Relaxed surfaces of ZrSnNa2Te4 (P2/c)

Miller indices refer to the conventional cell with roughly a = 7.7 Å, b = 8.9 Å, c = 7.5 Å, beta = 109.9°. A slab's termination, or an adsorbate's site, needn't be the most stable one. Unless it was free, the lattice is the bulk crystal's, which may come from another functional.

A (10-1) slab (8 Na, 4 Sn, 16 Te and 4 Zr atoms), relaxed in r2SCAN+rVV10:
32
Lattice="8.8197 0 0 0 8.8135 0 0 0 24.6759" pbc="T T F"
Te 0.911 3.005 7.392
Te 5.622 3.052 7.597
Na 3.286 5.383 7.589
Te 5.745 7.858 7.636
Sn 3.316 1.086 7.775
Na 7.703 5.365 7.802
Te 0.886 7.819 7.825
Zr 7.694 1.152 8.117
Na 1.083 3.363 10.508
Te 3.143 0.976 10.722
Na 5.428 3.366 10.718
Te 3.159 5.692 10.718
Zr 1.125 7.654 10.693
Sn 5.484 7.718 10.654
Te 7.774 1.027 10.879
Te 7.781 5.655 11.028
Te 1.038 7.791 13.648
Te 1.046 3.606 13.797
Na 3.392 1.267 13.958
Te 5.676 3.657 13.954
Sn 3.336 5.729 14.022
Zr 7.695 5.792 13.983
Te 5.66 7.754 13.958
Na 7.737 1.27 14.168
Zr 1.126 3.48 16.559
Sn 5.504 3.546 16.901
Te 7.933 5.627 16.851
Na 1.117 8.081 16.874
Te 3.075 5.588 17.04
Te 3.197 1.58 17.079
Na 5.534 8.064 17.087
Te 7.909 1.627 17.284

A (121) slab (16 Na, 8 Sn, 32 Te and 8 Zr atoms), relaxed in r2SCAN+rVV10:
64
Lattice="12.4536 0 0 -0.3196 12.4645 0 0 0 24.7838" pbc="T T F"
Te 11.007 0.028 7.489
Te 7.349 9.36 7.461
Te 1.594 3.436 7.602
Te 4.393 6.425 7.551
Na 10.726 9.396 7.647
Na 7.721 6.278 7.656
Te 1.676 9.1 7.668
Te 4.378 12.112 7.727
Na 1.614 0.081 7.845
Sn 11.017 2.995 7.755
Na 4.662 3.087 7.848
Te 7.769 3.158 7.848
Te 11.176 6.279 7.823
Sn 7.676 12.432 7.772
Zr 4.604 9.289 8.145
Zr 1.562 6.208 8.198
Zr 7.836 3.145 10.645
Na 7.74 9.392 10.596
Na 10.764 12.43 10.572
Sn 4.811 0.008 10.728
Te 7.953 0.235 10.73
Te 10.82 3.282 10.706
Na 4.759 6.211 10.727
Zr 10.847 6.311 10.743
Na 1.679 3.15 10.763
Te 7.989 6.114 10.819
Te 10.833 9.165 10.829
Sn 1.447 9.456 10.795
Te 4.612 9.362 10.901
Te 1.446 6.296 10.954
Te 1.731 0.06 11.15
Te 4.939 3.118 11.065
Te 11.042 6.197 13.634
Te 7.834 3.139 13.719
Te 11.007 12.426 13.83
Te 7.841 9.36 13.883
Te 4.784 0.144 13.965
Na 11.095 3.107 14.021
Sn 11.006 9.267 13.989
Te 1.621 9.557 13.955
Zr 1.606 12.411 14.041
Na 8.014 0.047 14.057
Te 1.953 2.976 14.078
Zr 4.937 3.113 14.139
Te 4.82 6.022 14.054
Sn 7.962 6.25 14.056
Na 1.69 6.292 14.211
Na 4.713 9.33 14.187
Zr 11.211 0.05 16.586
Zr 7.85 9.434 16.639
Te 5.004 3.1 16.935
Na 8.111 3.17 16.936
Na 11.159 6.177 16.939
Sn 1.756 3.262 17.029
Sn 4.778 6.29 17.012
Te 1.277 12.443 16.961
Te 8.076 6.61 17.057
Na 1.728 9.326 17.137
Te 10.777 9.622 17.116
Na 4.733 12.444 17.128
Te 11.179 2.822 17.182
Te 8.061 12.298 17.233
Te 1.766 6.23 17.295
Te 5.105 9.363 17.323

A (010) slab (8 Na, 4 Sn, 16 Te and 4 Zr atoms), relaxed in r2SCAN+rVV10:
32
Lattice="7.4969 0 0 -2.5815 7.3156 0 0 0 30.5405" pbc="T T F"
Te 6.752 1.732 7.644
Te 1.912 5.583 7.644
Na 4.332 3.658 7.73
Sn 1.874 0 7.751
Zr 5.623 0 9.505
Na 0.583 3.658 9.676
Te 3.153 1.612 9.832
Te -1.986 5.704 9.832
Te -0.567 1.605 11.835
Te 1.734 5.71 11.835
Na 4.332 3.658 11.976
Zr 1.874 0 12.083
Te 3.026 1.71 14.038
Te -1.859 5.606 14.038
Sn 5.623 0 14.091
Na 0.583 3.658 14.118
Sn 1.874 0 16.45
Na 4.332 3.658 16.423
Te 6.774 1.71 16.502
Te 1.89 5.606 16.502
Zr 5.623 0 18.457
Na 0.583 3.658 18.564
Te 3.182 1.605 18.706
Te -2.015 5.71 18.706
Te 6.901 1.612 20.708
Te 1.763 5.704 20.708
Na 4.332 3.658 20.864
Zr 1.874 0 21.035
Sn 5.623 0 22.789
Na 0.583 3.658 22.811
Te 3.004 1.732 22.897
Te -1.837 5.583 22.897

A (011) slab (8 Na, 4 Sn, 16 Te and 4 Zr atoms), relaxed in r2SCAN+rVV10 with the first 16 atoms held:
32
Lattice="7.7578 0 0 2.4947 11.3034 0 0 0 24.7519" pbc="T T F"
Na 3.255 1.517 10.341
Te 1.852 4.501 10.311
Zr 8.381 7.117 10.299
Te 7.281 9.892 10.263
Te 0.605 0.323 11.492
Sn 7.134 3.159 11.657
Te 6.034 6.078 11.736
Na 4.503 8.821 11.666
Te 1.724 7.686 13.016
Na 3.255 4.942 13.086
Sn 8.381 10.605 13.095
Te 4.658 2.137 13.259
Na 2.008 0.944 14.411
Te 5.906 9.263 14.441
Te 8.234 3.871 14.489
Zr 7.134 6.647 14.453
Te 1.632 0.679 7.464
Na 5.576 9.247 7.687
Sn 8.25 3.698 7.774
Te 7.151 6.547 7.798
Te 5.915 2.28 8.805
Te 2.916 8.271 8.934
Na 4.564 5.441 8.968
Zr 9.848 11.039 9.042
Zr 5.668 2.725 15.71
Te 4.841 5.492 15.818
Na 3.194 8.323 15.784
Te 7.105 0.18 15.947
Te 8.365 7.217 16.953
Sn 7.266 10.065 16.978
Na 2.182 4.516 17.065
Te 3.631 1.781 17.288
